Relaxed structures: BeHgGeSe4

One point defect at a time was put into BeHgGeSe4: Ge-on-Be antisite; Ge vacancy; Hg vacancy. The perfect cell has 35 atoms. Its lattice was held, and the atoms relaxed.

A neutral Ge-on-Be antisite in BeHgGeSe4 (I-4), 35-atom cell, relaxed in r2SCAN:
{"group": "C2", "cell": {"a": 18.088, "b": 10.394, "c": 12.79, "beta": 135.0}, "sites": [["Be", "4c", 0.0994, 0.3492, 0.7957], ["Be", "4c", 0.2048, 0.8561, 0.6018], ["Ge", "2a", 0, 0.8171, 0], ["Ge", "2b", 0, 0.1016, 0.5], ["Ge", "4c", 0.0949, 0.5982, 0.3086], ["Ge", "4c", 0.2037, 0.1063, 0.1039], ["Hg", "2b", 0, 0.6018, 0.5], ["Hg", "4c", 0.0975, 0.1079, 0.2995], ["Hg", "4c", 0.1943, 0.5967, 0.0936], ["Se", "4c", 0.0502, 0.7369, 0.8514], ["Se", "4c", 0.0527, 0.9592, 0.4175], ["Se", "4c", 0.0547, 0.4436, 0.3988], ["Se", "4c", 0.067, 0.2496, 0.9175], ["Se", "4c", 0.138, 0.2404, 0.6888], ["Se", "4c", 0.1436, 0.4629, 0.2126], ["Se", "4c", 0.1583, 0.9643, 0.1968], ["Se", "4c", 0.1639, 0.7528, 0.7095], ["Se", "4c", 0.233, 0.7463, 0.4818], ["Se", "4c", 0.2496, 0.4548, 0.9806]]}

A neutral Ge-on-Be antisite in BeHgGeSe4 (I-4), 35-atom cell, relaxed in PBEsol:
{"group": "C2", "cell": {"a": 17.846, "b": 10.331, "c": 12.619, "beta": 135.0}, "sites": [["Be", "4c", 0.1038, 0.9433, 0.3975], ["Be", "4c", 0.1972, 0.4507, 0.7957], ["Ge", "2a", 0, 0.4882, 0], ["Ge", "2b", 0, 0.6984, 0.5], ["Ge", "4c", 0.1, 0.1944, 0.8969], ["Ge", "4c", 0.2134, 0.6995, 0.3074], ["Hg", "2b", 0, 0.1977, 0.5], ["Hg", "4c", 0.1009, 0.7023, 0.9059], ["Hg", "4c", 0.2007, 0.1948, 0.299], ["Se", "4c", 0.0397, 0.3411, 0.2005], ["Se", "4c", 0.0465, 0.0448, 0.7093], ["Se", "4c", 0.049, 0.5558, 0.6886], ["Se", "4c", 0.0667, 0.8387, 0.2073], ["Se", "4c", 0.1369, 0.8445, 0.5857], ["Se", "4c", 0.147, 0.0483, 0.0831], ["Se", "4c", 0.1545, 0.3575, 0.5976], ["Se", "4c", 0.2014, 0.5579, 0.1475], ["Se", "4c", 0.2337, 0.3485, 0.9851], ["Se", "4c", 0.2455, 0.5505, 0.4813]]}

A neutral Ge vacancy in BeHgGeSe4 (I-4), 35-atom cell, relaxed in r2SCAN:
{"group": "I-4", "cell": {"a": 12.79, "c": 10.394}, "sites": [["Be", "2d", 0, 0.5, 0.75], ["Be", "8g", 0.0903, 0.1884, 0.245], ["Ge", "8g", 0.0968, 0.6924, 0.9927], ["Hg", "2a", 0, 0, 0], ["Hg", "8g", 0.101, 0.7277, 0.5007], ["Se", "8g", 0.0292, 0.9041, 0.6612], ["Se", "8g", 0.0447, 0.3535, 0.8559], ["Se", "8g", 0.058, 0.8297, 0.1356], ["Se", "8g", 0.0601, 0.3385, 0.363], ["Se", "8g", 0.2283, 0.7518, 0.8474]]}

A neutral Ge vacancy in BeHgGeSe4 (I-4), 35-atom cell, relaxed in PBEsol:
{"group": "I-4", "cell": {"a": 12.619, "c": 10.331}, "sites": [["Be", "2c", 0, 0.5, 0.25], ["Be", "8g", 0.0925, 0.8082, 0.7552], ["Ge", "8g", 0.0971, 0.308, 0.0064], ["Hg", "2a", 0, 0, 0], ["Hg", "8g", 0.0977, 0.2651, 0.4909], ["Se", "8g", 0.0297, 0.1026, 0.3358], ["Se", "8g", 0.0478, 0.6483, 0.1459], ["Se", "8g", 0.0562, 0.6585, 0.6399], ["Se", "8g", 0.059, 0.1682, 0.8609], ["Se", "8g", 0.2325, 0.2506, 0.1525]]}

A neutral Hg vacancy in BeHgGeSe4 (I-4), 35-atom cell, spin-polarized, relaxed in r2SCAN:
{"group": "I-4", "cell": {"a": 12.79, "c": 10.394}, "sites": [["Be", "2a", 0, 0, 0], ["Be", "8g", 0.0983, 0.6986, 0.4949], ["Ge", "2d", 0, 0.5, 0.75], ["Ge", "8g", 0.1008, 0.2006, 0.2524], ["Hg", "8g", 0.0993, 0.2008, 0.7514], ["Se", "8g", 0.0342, 0.8509, 0.1064], ["Se", "8g", 0.0423, 0.3439, 0.3756], ["Se", "8g", 0.0486, 0.3652, 0.8967], ["Se", "8g", 0.0643, 0.8489, 0.602], ["Se", "8g", 0.2367, 0.2484, 0.1045]]}

A neutral Hg vacancy in BeHgGeSe4 (I-4), 35-atom cell, spin-polarized, relaxed in PBEsol (doubtful):
{"group": "I-4", "cell": {"a": 12.619, "c": 10.331}, "sites": [["Be", "2d", 0, 0.5, 0.75], ["Be", "8g", 0.0992, 0.8022, 0.2567], ["Ge", "2a", 0, 0, 0], ["Ge", "8g", 0.1006, 0.2984, 0.4963], ["Hg", "8g", 0.0991, 0.2996, 0.0003], ["Se", "8g", 0.0364, 0.6512, 0.6462], ["Se", "8g", 0.0418, 0.1518, 0.3751], ["Se", "8g", 0.0463, 0.1374, 0.8504], ["Se", "8g", 0.0626, 0.6495, 0.1523], ["Se", "8g", 0.2386, 0.2552, 0.6484]]}
